Relaxed structures: Pm-3m FeNi3(111) on Fm-3m Xe(111)

3 cells of FeNi3(111) on 4 of Xe(111), with [11-2] along [10-1]; the film is strained by +0.8% and +0.8% in the plane and −0.9% along its normal. The learned potential PET-MAD placed the film on the substrate, for up to three pairs of terminations. DFT then relaxed up to 6 Å on each side of the interface, with the rest of the substrate held and the rest of the film rigid, and the same atoms of each slab alone.

The interface (18 Fe, 54 Ni and 24 Xe atoms), relaxed in r2SCAN+rVV10:
96
Lattice="8.6563 0 0 -4.3282 7.4966 0 0 0 44.8" pbc="T T F"
Xe 2.156 1.24 6.564
Xe 6.484 1.24 6.564
Xe -0.009 4.989 6.564
Xe 4.32 4.989 6.564
Xe -0.012 2.498 10.177
Xe 4.316 2.498 10.177
Xe -2.176 6.246 10.177
Xe 2.152 6.246 10.177
Xe 0 0 13.787
Xe 4.328 0 13.787
Xe -2.164 3.748 13.787
Xe 2.164 3.748 13.787
Xe 2.164 1.249 17.321
Xe 6.492 1.249 17.321
Xe 0 4.998 17.321
Xe 4.328 4.998 17.321
Xe 0.014 2.478 20.912
Xe 4.339 2.471 20.878
Xe -2.165 6.235 20.885
Xe 2.187 6.235 20.915
Xe 2.178 3.709 24.469
Xe -2.162 3.765 24.451
Xe 0.063 7.481 24.471
Xe -4.296 7.487 24.637
Ni 2.179 1.193 28.227
Ni 6.509 1.213 28.23
Ni 0 2.451 28.227
Fe 4.338 2.451 28.205
Ni 2.18 3.711 28.221
Ni 6.507 3.693 28.219
Fe 0.01 4.95 28.205
Ni 4.328 4.95 28.227
Ni -2.148 6.21 28.23
Ni 2.179 6.192 28.227
Ni 0.001 7.449 28.219
Fe 4.338 7.449 28.205
Ni 0.731 1.201 30.203
Ni 5.06 1.204 30.205
Ni 2.897 2.454 30.204
Fe 7.225 2.457 30.164
Ni 0.733 3.704 30.204
Ni 5.06 3.701 30.205
Ni -1.431 4.952 30.205
Fe 2.897 4.953 30.164
Ni 0.731 6.2 30.205
Ni 5.059 6.203 30.203
Fe -1.428 7.454 30.164
Ni 2.898 7.451 30.203
Ni 3.61 1.191 32.211
Ni 7.939 1.194 32.212
Fe 1.447 2.441 32.213
Ni 5.777 2.442 32.212
Ni -0.717 3.69 32.211
Ni 3.611 3.693 32.212
Ni 1.449 4.941 32.212
Fe 5.775 4.94 32.213
Ni -0.718 6.191 32.212
Ni 3.61 6.188 32.211
Ni -2.879 7.44 32.212
Fe 1.447 7.439 32.213
Ni 2.164 1.184 34.223
Ni 6.492 1.184 34.223
Ni 0 2.433 34.223
Fe 4.328 2.433 34.223
Ni 2.164 3.683 34.223
Ni 6.492 3.683 34.223
Fe 0 4.932 34.223
Ni 4.328 4.932 34.223
Ni -2.164 6.181 34.223
Ni 2.164 6.181 34.223
Ni 0 7.431 34.223
Fe 4.328 7.431 34.223
Ni 0.721 1.184 36.228
Ni 5.049 1.184 36.228
Ni 2.885 2.433 36.228
Fe 7.213 2.433 36.228
Ni 0.721 3.683 36.228
Ni 5.049 3.683 36.228
Ni -1.443 4.932 36.228
Fe 2.885 4.932 36.228
Ni 0.721 6.181 36.228
Ni 5.049 6.181 36.228
Fe -1.443 7.431 36.228
Ni 2.885 7.431 36.228
Ni 3.607 1.184 38.233
Ni 7.935 1.184 38.233
Fe 1.443 2.433 38.233
Ni 5.771 2.433 38.233
Ni -0.722 3.683 38.233
Ni 3.607 3.683 38.233
Ni 1.442 4.932 38.233
Fe 5.771 4.932 38.233
Ni -0.722 6.181 38.233
Ni 3.607 6.181 38.233
Ni -2.886 7.431 38.233
Fe 1.442 7.431 38.233

The strained slab of Pm-3m FeNi3(111) alone (18 Fe and 54 Ni atoms), relaxed in r2SCAN+rVV10:
72
Lattice="8.6563 0 0 -4.3282 7.4966 0 0 0 23.04" pbc="T T F"
Ni 2.184 1.197 6.527
Ni 6.513 1.215 6.529
Ni 0.006 2.454 6.527
Fe 4.343 2.454 6.505
Ni 2.185 3.714 6.529
Ni 6.512 3.696 6.527
Fe 0.015 4.952 6.505
Ni 4.334 4.953 6.527
Ni -2.143 6.213 6.529
Ni 2.184 6.195 6.527
Ni 0.006 7.452 6.527
Fe 4.343 7.451 6.505
Ni 0.738 1.207 8.504
Ni 5.066 1.21 8.505
Ni 2.904 2.458 8.504
Fe 7.232 2.46 8.464
Ni 0.738 3.708 8.505
Ni 5.066 3.706 8.504
Ni -1.424 4.957 8.504
Fe 2.904 4.959 8.464
Ni 0.738 6.204 8.504
Ni 5.066 6.207 8.505
Fe -1.424 7.457 8.464
Ni 2.904 7.456 8.504
Ni 3.619 1.2 10.51
Ni 7.947 1.202 10.511
Fe 1.456 2.45 10.513
Ni 5.785 2.451 10.511
Ni -0.709 3.699 10.51
Ni 3.619 3.701 10.511
Ni 1.457 4.95 10.511
Fe 5.784 4.949 10.513
Ni -0.709 6.2 10.511
Ni 3.619 6.198 10.51
Ni -2.871 7.448 10.511
Fe 1.455 7.448 10.513
Ni 2.176 1.199 12.522
Ni 6.504 1.199 12.522
Ni 0.012 2.448 12.522
Fe 4.34 2.448 12.522
Ni 2.176 3.698 12.522
Ni 6.504 3.698 12.522
Fe 0.012 4.947 12.522
Ni 4.34 4.947 12.522
Ni -2.152 6.197 12.522
Ni 2.176 6.197 12.522
Ni 0.012 7.446 12.522
Fe 4.34 7.446 12.522
Ni 0.733 1.199 14.527
Ni 5.061 1.199 14.527
Ni 2.897 2.448 14.527
Fe 7.226 2.448 14.527
Ni 0.733 3.698 14.527
Ni 5.061 3.698 14.527
Ni -1.431 4.947 14.527
Fe 2.897 4.947 14.527
Ni 0.733 6.197 14.527
Ni 5.061 6.197 14.527
Fe -1.431 7.446 14.527
Ni 2.897 7.446 14.527
Ni 3.619 1.199 16.532
Ni 7.947 1.199 16.532
Fe 1.455 2.448 16.532
Ni 5.783 2.448 16.532
Ni -0.709 3.698 16.532
Ni 3.619 3.698 16.532
Ni 1.455 4.947 16.532
Fe 5.783 4.947 16.532
Ni -0.709 6.197 16.532
Ni 3.619 6.197 16.532
Ni -2.874 7.446 16.532
Fe 1.455 7.446 16.532
